Relaxed structures: Fm-3m Pt(111) on C2/m TaTe2(20-1)

16 cells of Pt(111) on 3 of TaTe2(20-1), with [1-10] along [010]; the film is strained by +0.4% and −1.1% in the plane and +0.7% along its normal. The learned potential PET-MAD placed the film on the substrate, for up to three pairs of terminations. DFT then relaxed up to 6 Å on each side of the interface, with the rest of the substrate held and the rest of the film rigid, and the same atoms of each slab alone.

The interface (Pt96Ta18Te36), relaxed in r2SCAN+rVV10:
150
Lattice="-11.0127 0 0 -5.5064 -9.6761 0 0 0 38.4" pbc="T T F"
Te -9.184 -1.117 6.948
Te -5.513 -1.117 6.948
Te -1.843 -1.117 6.948
Te -11.021 -4.197 6.989
Te -7.35 -4.197 6.989
Te -3.679 -4.197 6.989
Te -12.858 -7.528 7.448
Te -9.187 -7.528 7.448
Te -5.516 -7.528 7.448
Ta -9.187 -3.215 8.915
Ta -5.516 -3.215 8.915
Ta -1.845 -3.215 8.915
Ta -11.017 -0.436 8.862
Ta -7.346 -0.436 8.862
Ta -3.675 -0.436 8.862
Ta -11.021 -5.979 8.977
Ta -7.35 -5.979 8.977
Ta -3.679 -5.979 8.977
Te -14.694 -8.559 10.356
Te -11.023 -8.559 10.356
Te -7.353 -8.559 10.356
Te -11.018 -2.242 10.833
Te -7.347 -2.242 10.833
Te -3.676 -2.242 10.833
Te -12.855 -5.295 10.89
Te -9.184 -5.295 10.89
Te -5.513 -5.295 10.89
Te -12.911 -7.683 13.702
Te -5.546 -7.653 13.716
Te -9.25 -1.104 13.74
Te -1.808 -1.077 13.699
Te -9.1 -7.646 13.775
Te -5.466 -0.986 13.976
Te -11.032 -4.361 14.252
Te -3.677 -4.329 14.328
Te -7.354 -4.392 14.426
Ta -11.046 -6.917 15.54
Ta -14.757 -6.908 15.6
Ta -7.271 -6.954 15.746
Ta -7.6 -0.078 15.676
Ta -3.328 -0.024 15.741
Ta -0.081 -0.04 15.7
Ta -9.267 -2.807 15.818
Ta -1.773 -2.771 15.78
Ta -5.521 -2.826 15.872
Te -12.838 -5.391 17.146
Te -9.255 -5.417 17.235
Te -5.429 -5.408 17.334
Te -11.036 -8.745 17.416
Te -14.709 -8.66 17.572
Te -11.023 -2.075 17.747
Te -7.403 -2.097 17.726
Te -3.645 -2.091 17.715
Te -7.307 -8.654 17.805
Pt -12.751 -5.713 19.74
Pt -9.948 -5.705 19.802
Pt -11.36 -8.155 19.915
Pt -4.538 -5.695 19.868
Pt -14.121 -8.135 19.996
Pt -11.36 -3.339 20.029
Pt -3.121 -3.325 20.026
Pt -8.622 -8.12 20.067
Pt -5.867 -8.123 20.093
Pt -7.244 -5.7 20.106
Pt -8.594 -3.332 20.107
Pt -9.998 -0.909 20.126
Pt -7.232 -0.919 20.102
Pt -4.472 -0.908 20.112
Pt -5.87 -3.326 20.16
Pt -1.727 -0.882 20.189
Pt -12.742 -7.319 22.176
Pt -11.373 -4.939 22.189
Pt -3.113 -4.936 22.207
Pt -10 -7.314 22.257
Pt -4.494 -7.317 22.31
Pt -5.861 -0.061 22.345
Pt -7.245 -7.328 22.406
Pt -8.634 -4.922 22.366
Pt -5.854 -4.924 22.404
Pt -10.004 -2.507 22.401
Pt -7.243 -2.499 22.446
Pt -4.474 -2.501 22.422
Pt -1.734 -2.516 22.384
Pt -8.62 -0.062 22.364
Pt -3.112 -0.062 22.425
Pt -0.35 -0.066 22.436
Pt -14.084 -6.502 24.548
Pt -11.366 -6.504 24.541
Pt -15.46 -8.903 24.638
Pt -12.722 -8.897 24.592
Pt -9.989 -8.9 24.621
Pt -8.623 -6.507 24.622
Pt -5.83 -6.506 24.641
Pt -12.725 -4.124 24.573
Pt -9.998 -4.112 24.611
Pt -4.442 -4.104 24.63
Pt -7.221 -8.916 24.66
Pt -7.226 -4.096 24.667
Pt -11.35 -1.682 24.653
Pt -8.601 -1.66 24.653
Pt -5.837 -1.651 24.657
Pt -3.081 -1.675 24.655
Pt -14.077 -8.102 26.883
Pt -11.324 -8.102 26.883
Pt -8.57 -8.102 26.883
Pt -5.817 -8.102 26.883
Pt -12.7 -5.683 26.883
Pt -9.947 -5.683 26.883
Pt -7.194 -5.683 26.883
Pt -4.441 -5.683 26.883
Pt -11.324 -3.264 26.883
Pt -8.57 -3.264 26.883
Pt -5.817 -3.264 26.883
Pt -3.064 -3.264 26.883
Pt -9.947 -0.845 26.883
Pt -7.194 -0.845 26.883
Pt -4.441 -0.845 26.883
Pt -1.688 -0.845 26.883
Pt -12.697 -7.294 29.146
Pt -9.944 -7.294 29.146
Pt -7.191 -7.294 29.146
Pt -4.438 -7.294 29.146
Pt -11.321 -4.875 29.146
Pt -8.568 -4.875 29.146
Pt -5.815 -4.875 29.146
Pt -3.061 -4.875 29.146
Pt -9.944 -2.456 29.146
Pt -7.191 -2.456 29.146
Pt -4.438 -2.456 29.146
Pt -1.685 -2.456 29.146
Pt -8.568 -0.036 29.146
Pt -5.815 -0.036 29.146
Pt -3.061 -0.036 29.146
Pt -0.308 -0.036 29.146
Pt -15.449 -8.902 31.448
Pt -12.696 -8.902 31.448
Pt -9.942 -8.902 31.448
Pt -7.189 -8.902 31.448
Pt -14.072 -6.483 31.448
Pt -11.319 -6.483 31.448
Pt -8.566 -6.483 31.448
Pt -5.813 -6.483 31.448
Pt -12.696 -4.064 31.448
Pt -9.942 -4.064 31.448
Pt -7.189 -4.064 31.448
Pt -4.436 -4.064 31.448
Pt -11.319 -1.645 31.448
Pt -8.566 -1.645 31.448
Pt -5.813 -1.645 31.448
Pt -3.06 -1.645 31.448

The strained slab of Fm-3m Pt(111) alone (Pt96), relaxed in r2SCAN+rVV10:
96
Lattice="-11.0127 0 0 -5.5064 -9.6761 0 0 0 25.6" pbc="T T F"
Pt -14.243 -8.2 7.114
Pt -11.49 -8.2 7.114
Pt -8.737 -8.2 7.114
Pt -5.984 -8.2 7.114
Pt -12.867 -5.781 7.114
Pt -10.114 -5.781 7.114
Pt -7.36 -5.781 7.114
Pt -4.607 -5.781 7.114
Pt -11.49 -3.362 7.114
Pt -8.737 -3.362 7.114
Pt -5.984 -3.362 7.114
Pt -3.231 -3.362 7.114
Pt -10.114 -0.943 7.114
Pt -7.36 -0.943 7.114
Pt -4.607 -0.943 7.114
Pt -1.854 -0.943 7.114
Pt -12.831 -7.362 9.415
Pt -10.078 -7.362 9.415
Pt -7.324 -7.362 9.415
Pt -4.571 -7.362 9.415
Pt -11.454 -4.942 9.415
Pt -8.701 -4.942 9.415
Pt -5.948 -4.942 9.415
Pt -3.195 -4.942 9.415
Pt -10.078 -2.523 9.415
Pt -7.324 -2.523 9.415
Pt -4.571 -2.523 9.415
Pt -1.818 -2.523 9.415
Pt -8.701 -0.104 9.415
Pt -5.948 -0.104 9.415
Pt -3.195 -0.104 9.415
Pt -0.442 -0.104 9.415
Pt -15.518 -8.932 11.677
Pt -12.765 -8.932 11.677
Pt -10.012 -8.932 11.677
Pt -7.258 -8.932 11.677
Pt -14.141 -6.513 11.677
Pt -11.388 -6.513 11.677
Pt -8.635 -6.513 11.677
Pt -5.882 -6.513 11.677
Pt -12.765 -4.094 11.677
Pt -10.012 -4.094 11.677
Pt -7.258 -4.094 11.677
Pt -4.505 -4.094 11.677
Pt -11.388 -1.675 11.677
Pt -8.635 -1.675 11.677
Pt -5.882 -1.675 11.677
Pt -3.129 -1.675 11.677
Pt -14.119 -8.115 13.93
Pt -11.366 -8.115 13.93
Pt -8.613 -8.115 13.93
Pt -5.86 -8.115 13.93
Pt -12.742 -5.696 13.93
Pt -9.989 -5.696 13.93
Pt -7.236 -5.696 13.93
Pt -4.483 -5.696 13.93
Pt -11.366 -3.277 13.93
Pt -8.613 -3.277 13.93
Pt -5.86 -3.277 13.93
Pt -3.106 -3.277 13.93
Pt -9.989 -0.858 13.93
Pt -7.236 -0.858 13.93
Pt -4.483 -0.858 13.93
Pt -1.73 -0.858 13.93
Pt -12.74 -7.306 16.192
Pt -9.987 -7.306 16.192
Pt -7.234 -7.306 16.192
Pt -4.48 -7.306 16.192
Pt -11.363 -4.888 16.192
Pt -8.61 -4.888 16.192
Pt -5.857 -4.888 16.192
Pt -3.104 -4.888 16.192
Pt -9.987 -2.469 16.192
Pt -7.234 -2.469 16.192
Pt -4.48 -2.469 16.192
Pt -1.727 -2.469 16.192
Pt -8.61 -0.049 16.192
Pt -5.857 -0.049 16.192
Pt -3.104 -0.049 16.192
Pt -0.351 -0.049 16.192
Pt -15.491 -8.915 18.495
Pt -12.738 -8.915 18.495
Pt -9.985 -8.915 18.495
Pt -7.232 -8.915 18.495
Pt -14.114 -6.496 18.495
Pt -11.361 -6.496 18.495
Pt -8.608 -6.496 18.495
Pt -5.855 -6.496 18.495
Pt -12.738 -4.077 18.495
Pt -9.985 -4.077 18.495
Pt -7.232 -4.077 18.495
Pt -4.478 -4.077 18.495
Pt -11.361 -1.658 18.495
Pt -8.608 -1.658 18.495
Pt -5.855 -1.658 18.495
Pt -3.102 -1.658 18.495
